Relaxed structures from a DFT study of Zn on Ga's site at the Ga core of the 90° Shockley partial in GaAs (F-43m)

They can include metastable forms and reference structures, such as a clean host or a free molecule. Learned potentials proposed many of the starting structures, and made any amorphous part.

The defect in the dipole's cell (As288Ga287Zn, charge -1), relaxed in r2SCAN:
576
Lattice="19.6274 -19.6999 0.0151 21.968 19.6999 -0.0305 0 0 16.0337" pbc="T T T"
Ga 22.723 -15.999 0.009
As 15.68 -13.528 0.01
As 22.626 -13.541 0.007
Ga 18.004 -12.708 0.011
As 10.981 -10.246 0.022
As 17.972 -10.249 0.008
Ga 20.293 -9.434 0.006
As 20.327 -6.975 0.007
As 27.203 -6.993 0
Ga 22.645 -6.153 0.003
Ga 29.506 -6.203 0.019
Ga 8.595 -6.109 0.018
Ga 15.707 -6.132 0.001
As 8.505 -3.655 0.017
As 22.766 -3.692 0.001
As 29.561 -3.743 0.012
Ga 3.81 -2.863 0.014
Ga 18.192 -2.863 0
Ga 25.085 -2.863 -0.007
As 18.532 -0.421 0.001
Ga 1.106 0.416 0.021
As 35.444 2.83 0.003
As 21.139 2.872 -0.004
As 14.345 3.015 0.005
Ga 23.467 3.708 -0.006
Ga 37.756 3.714 -0.012
As 30.601 6.11 0.031
As 16.702 6.173 0.012
As 23.579 6.163 -0.002
Ga 12.154 6.973 0.001
Ga 18.987 6.983 -0.002
Ga 25.906 6.978 0.002
Ga 32.938 6.966 0
As 19.02 9.433 0.003
As 25.945 9.439 -0.002
Ga 14.425 10.199 0.029
Ga 21.313 10.262 -0.007
Ga 28.27 10.266 0.01
As 21.278 12.719 -0.01
As 28.246 12.729 -0.006
Ga 16.684 13.462 -0.009
Ga 23.58 13.544 -0.013
As 23.472 16 -0.022
Ga 18.847 16.799 -0.02
As 3.446 -0.414 0.076
Ga 7.914 0.401 0.055
Ga 30.585 3.625 0.085
As 14.402 12.642 0.067
Ga 31.871 -3.016 0.215
Ga 13.883 0.649 0.269
As 32.428 -0.625 0.723
Ga 11.635 0.636 1.309
As 34.721 -0.614 1.742
Ga 12.181 -6.038 1.943
As 12.245 -3.56 1.852
As 28.79 -0.472 1.949
Ga 24.325 0.428 1.932
As 10.977 2.935 1.895
Ga 8.716 6.997 1.944
As 16.98 -16.814 2.011
Ga 19.287 -15.985 2.015
As 19.172 -13.533 2.012
As 26.051 -13.51 1.987
Ga 14.473 -12.739 2.016
Ga 21.48 -12.717 2.009
As 14.468 -10.258 2.009
As 21.443 -10.261 2.007
As 28.31 -10.266 1.988
Ga 30.62 -9.514 2
Ga 9.817 -9.38 2.03
Ga 16.805 -9.429 2.014
Ga 23.746 -9.436 2.006
As 30.605 -7.083 2.007
As 16.843 -6.962 2.019
As 23.772 -6.983 2.005
As 9.83 -6.89 2.017
Ga 26.077 -6.177 2.001
Ga 19.18 -6.15 2.012
As 5.025 -3.667 2.026
As 19.308 -3.69 2.016
As 26.168 -3.718 1.998
Ga 35.104 -3.035 2.008
Ga 21.644 -2.856 2.001
Ga 28.47 -2.931 2.013
Ga 14.688 -2.791 1.978
As 21.972 -0.408 1.984
Ga 17.491 0.418 2.03
Ga 39.271 0.433 1.971
As 4.236 2.871 1.998
As 17.703 2.872 2.002
As 24.636 2.875 1.987
Ga 34.154 3.579 2.008
Ga 6.495 3.747 1.959
Ga 20.003 3.694 2.002
Ga 27.006 3.673 1.997
Zn 13.207 3.821 1.976
As 27.087 6.143 2
As 34.101 6.079 1.995
As 13.269 6.214 2.002
As 20.121 6.151 2.002
Ga 29.434 6.95 2.041
Ga 15.542 6.981 2.008
Ga 22.425 6.984 2.002
As 15.585 9.421 2.025
As 22.468 9.444 2.001
As 29.462 9.437 2.014
Ga 17.867 10.242 2.007
Ga 24.781 10.272 2.001
As 17.832 12.691 2.007
As 24.759 12.733 1.995
Ga 20.114 13.525 1.996
Ga 27.077 13.573 2.001
As 20.004 15.979 1.983
Ga 22.283 16.818 1.98
As 21.956 19.275 1.985
Ga 32.889 -6.306 2.114
Ga 7.348 -2.786 2.064
As 15.201 -0.386 2.063
Ga 4.651 0.424 2.064
As 31.708 2.776 2.137
As 32.853 -3.872 2.238
As 7.033 -0.335 2.2
Ga 31.034 0.4 2.453
As 11.771 -0.354 3.637
Ga 11.203 -2.733 3.915
As 38.073 -0.428 3.913
Ga 27.645 0.408 3.903
Ga 35.691 0.417 3.879
As 14.271 2.871 3.943
Ga 9.86 3.777 3.893
As 9.857 6.219 3.938
As 20.438 -16.824 4.018
Ga 22.732 -15.997 4.02
As 15.677 -13.54 4.015
As 22.621 -13.546 4.014
Ga 18.002 -12.717 4.014
Ga 24.916 -12.728 4.005
As 10.982 -10.256 4.026
As 17.974 -10.259 4.013
As 24.869 -10.279 4.007
Ga 27.166 -9.485 3.996
Ga 13.306 -9.38 4.005
Ga 20.294 -9.441 4.011
As 20.33 -6.984 4.01
As 27.16 -7.048 4.005
As 13.326 -6.893 3.983
Ga 29.468 -6.336 4.011
Ga 22.644 -6.154 4.007
Ga 15.684 -6.102 4.02
Ga 8.675 -5.992 4.027
As 29.46 -3.918 4.001
As 36.234 -3.767 4.031
As 22.762 -3.698 4.002
As 15.78 -3.639 4.028
As 8.704 -3.487 4.031
Ga 3.784 -2.876 4.018
Ga 25.075 -2.875 3.998
Ga 18.162 -2.844 4.017
As 3.443 -0.421 4.016
As 25.348 -0.421 3.973
Ga 1.127 0.422 3.994
Ga 20.869 0.422 4.023
As 28.148 2.832 4.024
As 21.152 2.873 4.001
As 35.414 2.861 3.996
As 7.565 2.999 3.995
Ga 16.551 3.66 4.011
Ga 23.481 3.703 3.995
Ga 37.753 3.702 3.978
As 16.671 6.125 4.003
As 23.593 6.165 3.999
Ga 12.151 7.014 3.975
Ga 18.963 6.951 4.004
Ga 25.921 6.99 4.001
Ga 32.94 6.951 4.008
As 12.124 9.445 4.014
As 19.007 9.408 4.006
As 25.968 9.46 4.001
Ga 14.434 10.188 4.034
Ga 21.301 10.247 4.005
Ga 28.298 10.307 4.01
As 21.269 12.705 4
As 28.307 12.79 3.999
Ga 16.685 13.48 4.018
Ga 23.569 13.532 3.996
As 23.454 15.987 3.987
Ga 18.849 16.819 3.98
As 18.522 -0.403 4.073
Ga 14.07 0.426 4.065
Ga 30.568 3.616 4.132
As 30.596 6.103 4.073
As 14.42 12.621 4.079
Ga 31.669 -3.044 4.242
Ga 8.077 0.613 4.287
As 31.154 -0.638 4.77
Ga 10.319 0.606 5.322
As 28.851 -0.62 5.762
As 34.775 -0.478 5.927
Ga 39.249 0.42 5.928
As 10.943 2.928 5.896
As 16.957 -16.823 6.016
Ga 19.272 -15.997 6.02
As 19.162 -13.541 6.021
As 26.047 -13.506 6.025
Ga 14.51 -12.698 6.018
Ga 21.473 -12.726 6.019
As 21.434 -10.269 6.017
As 28.31 -10.266 6.001
As 14.486 -10.231 6.006
Ga 30.61 -9.484 6.03
Ga 9.818 -9.386 6.03
Ga 16.82 -9.421 6.014
Ga 23.737 -9.447 6.009
As 30.601 -7.052 6.041
As 16.857 -6.963 6.009
As 23.757 -6.996 6.012
As 9.829 -6.896 6.029
Ga 19.191 -6.151 6.013
Ga 26.062 -6.206 6.01
Ga 12.178 -6.046 6.009
As 26.128 -3.758 6.01
As 5 -3.697 6.015
As 19.319 -3.696 6.008
As 12.233 -3.563 6.006
Ga 28.426 -3.025 5.985
Ga 21.654 -2.863 6.009
Ga 35.076 -2.944 6.018
Ga 7.308 -2.807 6.013
As 21.989 -0.416 6.017
Ga 24.305 0.439 5.997
As 4.228 2.876 6.016
As 17.702 2.863 6.013
As 24.62 2.885 6.007
Ga 13.25 3.691 5.956
Ga 20.012 3.683 6.007
Ga 26.974 3.702 6.001
Ga 34.234 3.695 6.038
Ga 6.494 3.753 6.019
As 20.119 6.144 6.007
As 13.251 6.15 5.98
As 27.076 6.163 6.013
As 34.154 6.157 6.011
Ga 15.546 6.944 6.008
Ga 8.719 6.99 5.952
Ga 22.427 6.974 6.004
Ga 29.419 6.978 6.048
As 15.57 9.392 6.035
As 22.466 9.433 6.006
As 29.456 9.455 6.022
Ga 17.861 10.214 6.009
Ga 24.779 10.258 6.005
As 17.836 12.663 6.01
As 24.749 12.717 5.999
Ga 20.112 13.526 6.001
Ga 27.065 13.55 5.997
As 20.003 15.986 5.989
Ga 22.285 16.826 5.989
As 21.973 19.286 5.964
Ga 32.897 -6.294 6.092
Ga 14.647 -2.781 6.061
As 6.752 -0.399 6.092
Ga 4.472 0.413 6.055
Ga 17.327 0.42 6.075
As 32.865 -3.857 6.173
As 14.938 -0.34 6.205
As 31.908 2.828 6.151
Ga 32.549 0.445 6.459
As 10.202 -0.383 7.635
Ga 10.818 -2.768 7.913
As 25.508 -0.42 7.938
Ga 27.899 0.421 7.897
Ga 35.928 0.393 7.883
Ga 9.879 3.764 7.917
As 20.427 -16.826 8.028
Ga 22.72 -15.998 8.028
As 15.68 -13.529 8.027
As 22.625 -13.54 8.024
Ga 18.004 -12.709 8.027
Ga 24.91 -12.683 8.015
As 17.972 -10.25 8.024
As 10.981 -10.247 8.038
As 24.88 -10.238 8.016
Ga 13.317 -9.411 8.015
Ga 20.293 -9.435 8.022
Ga 27.186 -9.443 8.004
As 20.327 -6.977 8.022
As 27.202 -6.993 8.016
As 13.358 -6.941 7.991
Ga 22.645 -6.154 8.019
Ga 29.504 -6.201 8.037
Ga 8.596 -6.109 8.034
Ga 15.709 -6.14 8.019
As 36.225 -3.796 8.004
As 8.505 -3.655 8.033
As 15.838 -3.688 8.014
As 22.767 -3.693 8.017
As 29.56 -3.742 8.03
Ga 3.809 -2.864 8.031
Ga 18.195 -2.868 8.018
Ga 25.085 -2.863 8.009
As 18.54 -0.426 8.019
As 38.223 -0.436 7.965
Ga 1.104 0.415 8.038
Ga 20.857 0.421 8.002
As 35.443 2.829 8.02
As 7.63 2.879 7.998
As 21.148 2.87 8.014
As 28.186 2.86 7.982
As 14.359 2.999 8.011
Ga 16.641 3.743 8.015
Ga 23.474 3.708 8.011
Ga 37.755 3.713 8.004
As 30.601 6.11 8.047
As 9.842 6.2 7.959
As 16.706 6.18 8.019
As 23.581 6.163 8.014
Ga 12.144 6.968 7.982
Ga 18.997 6.984 8.013
Ga 25.908 6.979 8.019
Ga 32.938 6.965 8.016
As 12.131 9.404 8.002
As 19.019 9.433 8.018
As 25.946 9.44 8.015
Ga 14.427 10.196 8.039
Ga 21.314 10.261 8.01
Ga 28.271 10.266 8.027
As 21.278 12.718 8.007
As 28.247 12.729 8.011
Ga 16.684 13.46 8.007
Ga 23.58 13.543 8.004
As 23.471 15.999 7.995
Ga 18.846 16.798 7.996
As 3.445 -0.415 8.094
Ga 7.911 0.399 8.073
Ga 30.586 3.625 8.101
As 14.401 12.639 8.084
Ga 31.87 -3.016 8.232
Ga 13.896 0.616 8.287
As 32.427 -0.626 8.74
Ga 11.65 0.61 9.319
As 34.721 -0.615 9.759
As 12.246 -3.564 9.869
Ga 24.329 0.427 9.949
As 10.97 2.93 9.91
As 16.978 -16.815 10.028
Ga 19.284 -15.985 10.032
As 19.171 -13.533 10.029
As 26.048 -13.508 10.004
Ga 14.473 -12.741 10.033
Ga 21.479 -12.716 10.026
As 14.468 -10.26 10.026
As 21.442 -10.261 10.024
As 28.307 -10.263 10.005
Ga 30.617 -9.516 10.017
Ga 9.818 -9.382 10.046
Ga 16.805 -9.434 10.031
Ga 23.745 -9.435 10.023
As 30.604 -7.085 10.024
As 16.845 -6.968 10.036
As 23.771 -6.982 10.022
As 9.831 -6.892 10.033
Ga 19.182 -6.154 10.029
Ga 26.075 -6.176 10.018
Ga 12.182 -6.044 9.96
As 5.024 -3.667 10.043
As 19.311 -3.694 10.033
As 26.167 -3.717 10.015
Ga 35.103 -3.036 10.024
Ga 21.646 -2.858 10.018
Ga 28.469 -2.929 10.03
Ga 14.692 -2.808 9.996
As 28.79 -0.471 9.966
As 21.977 -0.41 10.001
Ga 17.504 0.409 10.049
Ga 39.269 0.432 9.988
As 4.238 2.872 10.015
As 17.72 2.867 10.021
As 24.642 2.874 10.003
Ga 34.154 3.578 10.025
Ga 20.02 3.695 10.02
Ga 27.011 3.674 10.014
Ga 6.496 3.75 9.977
Ga 13.216 3.814 9.985
As 27.088 6.143 10.017
As 34.101 6.079 10.012
As 13.267 6.235 10.017
As 20.125 6.152 10.019
Ga 8.71 7.003 9.961
Ga 15.572 6.974 10.026
Ga 22.431 6.986 10.019
As 15.578 9.413 10.042
As 22.469 9.445 10.018
As 29.463 9.437 10.031
Ga 17.865 10.234 10.024
Ga 24.783 10.273 10.018
As 17.828 12.684 10.023
As 24.759 12.733 10.012
Ga 20.112 13.521 10.013
Ga 27.078 13.573 10.018
As 20.001 15.976 10
Ga 22.281 16.816 9.997
As 21.954 19.272 10.001
Ga 32.889 -6.308 10.131
Ga 7.347 -2.787 10.08
As 15.215 -0.401 10.08
Ga 4.649 0.423 10.081
Ga 29.435 6.95 10.057
As 7.031 -0.336 10.219
As 31.707 2.776 10.154
As 32.853 -3.874 10.255
Ga 31.034 0.4 10.47
As 11.759 -0.358 11.651
Ga 11.2 -2.743 11.931
As 38.072 -0.429 11.931
Ga 27.646 0.409 11.921
Ga 35.69 0.417 11.896
Ga 9.865 3.795 11.947
As 20.436 -16.824 12.033
Ga 22.729 -15.997 12.036
As 15.676 -13.541 12.032
As 22.62 -13.545 12.03
Ga 18.002 -12.718 12.032
Ga 24.915 -12.726 12.024
As 10.982 -10.257 12.043
As 17.974 -10.26 12.031
As 24.867 -10.278 12.024
Ga 27.164 -9.483 12.015
Ga 13.307 -9.382 12.022
Ga 20.294 -9.442 12.028
As 20.331 -6.985 12.028
As 27.159 -7.047 12.022
As 13.327 -6.896 12
Ga 29.467 -6.334 12.026
Ga 22.644 -6.155 12.024
Ga 15.686 -6.108 12.037
Ga 8.675 -5.994 12.044
As 29.459 -3.917 12.016
As 36.233 -3.769 12.048
As 22.763 -3.699 12.02
As 15.785 -3.646 12.045
As 8.702 -3.489 12.048
Ga 3.783 -2.876 12.035
Ga 25.076 -2.875 12.016
Ga 18.165 -2.849 12.033
As 3.441 -0.422 12.033
As 25.349 -0.421 11.991
Ga 1.125 0.421 12.01
Ga 20.874 0.42 12.039
As 28.15 2.833 12.042
As 14.284 2.868 11.968
As 21.162 2.871 12.017
As 35.413 2.86 12.013
As 7.575 2.998 12.005
Ga 16.579 3.676 12.019
Ga 23.489 3.703 12.011
Ga 37.752 3.701 11.995
As 16.677 6.133 12.031
As 9.848 6.229 11.96
As 23.595 6.166 12.017
Ga 12.142 7.007 12.028
Ga 18.974 6.954 12.023
Ga 25.923 6.991 12.018
Ga 32.94 6.951 12.025
As 12.127 9.439 12.027
As 19.007 9.409 12.024
As 25.969 9.461 12.017
Ga 21.302 10.247 12.022
Ga 28.299 10.306 12.027
As 21.268 12.704 12.017
As 28.307 12.79 12.016
Ga 16.684 13.478 12.036
Ga 23.569 13.532 12.013
As 23.453 15.987 12.003
Ga 18.848 16.817 11.997
As 18.528 -0.408 12.093
Ga 14.062 0.397 12.068
Ga 30.569 3.616 12.15
As 30.596 6.103 12.09
Ga 14.436 10.186 12.057
As 14.42 12.618 12.095
Ga 31.669 -3.044 12.258
Ga 8.077 0.609 12.305
As 31.154 -0.638 12.787
Ga 10.316 0.605 13.347
As 28.852 -0.62 13.779
As 34.775 -0.478 13.944
Ga 39.248 0.42 13.945
As 10.945 2.924 13.928
As 16.957 -16.823 14.033
Ga 19.272 -15.997 14.037
As 19.162 -13.541 14.039
As 26.047 -13.506 14.041
Ga 14.51 -12.697 14.036
Ga 21.473 -12.725 14.037
As 21.434 -10.269 14.035
As 28.31 -10.265 14.018
As 14.486 -10.231 14.023
Ga 30.611 -9.484 14.047
Ga 9.818 -9.386 14.047
Ga 16.82 -9.421 14.033
Ga 23.737 -9.447 14.028
As 16.857 -6.963 14.028
As 23.757 -6.996 14.03
As 9.829 -6.896 14.046
Ga 19.191 -6.151 14.03
Ga 26.062 -6.206 14.028
Ga 12.178 -6.045 14.024
As 26.128 -3.758 14.028
As 5 -3.697 14.031
As 19.319 -3.696 14.026
As 12.234 -3.562 14.022
Ga 28.426 -3.025 14.002
Ga 21.654 -2.863 14.026
Ga 35.077 -2.944 14.035
Ga 7.308 -2.806 14.031
As 21.989 -0.416 14.036
Ga 24.305 0.44 14.015
As 4.228 2.876 14.026
As 17.705 2.863 14.024
As 24.621 2.885 14.026
Ga 13.254 3.691 14.003
Ga 20.013 3.683 14.016
Ga 26.974 3.702 14.019
Ga 6.495 3.752 14.033
As 20.12 6.144 14.027
As 13.251 6.151 14.015
As 27.076 6.163 14.031
As 34.154 6.157 14.028
Ga 15.547 6.944 14.042
Ga 8.718 6.992 13.988
Ga 22.428 6.974 14.021
As 22.466 9.433 14.023
As 29.456 9.455 14.039
Ga 17.861 10.214 14.03
Ga 24.779 10.258 14.021
As 17.836 12.663 14.027
As 24.749 12.717 14.016
Ga 20.112 13.527 14.019
Ga 27.065 13.55 14.014
As 20.003 15.986 14.006
Ga 22.285 16.826 14.006
As 21.972 19.286 13.981
As 30.601 -7.052 14.053
Ga 32.897 -6.293 14.109
Ga 14.649 -2.774 14.069
As 6.75 -0.399 14.109
Ga 4.471 0.414 14.069
Ga 17.321 0.42 14.087
Ga 34.233 3.695 14.055
Ga 29.419 6.978 14.066
As 15.57 9.392 14.057
As 32.865 -3.857 14.189
As 14.931 -0.331 14.219
As 31.907 2.828 14.169
Ga 32.549 0.445 14.476
As 10.204 -0.386 15.652
Ga 10.818 -2.766 15.928
Ga 27.898 0.42 15.915
Ga 35.928 0.394 15.9
As 20.429 -16.825 16.043
Ga 24.912 -12.685 16.034
As 24.882 -10.239 16.033
Ga 13.316 -9.408 16.032
Ga 27.188 -9.444 16.023
As 13.357 -6.938 16.008
As 36.226 -3.794 16.021
As 15.833 -3.679 16.029
As 25.507 -0.42 15.956
As 38.224 -0.435 15.982
Ga 20.85 0.423 16.017
As 7.621 2.879 16.008
As 28.185 2.86 16
Ga 16.615 3.729 16.019
Ga 9.876 3.751 15.965
As 9.851 6.194 15.979
As 12.13 9.409 16.016
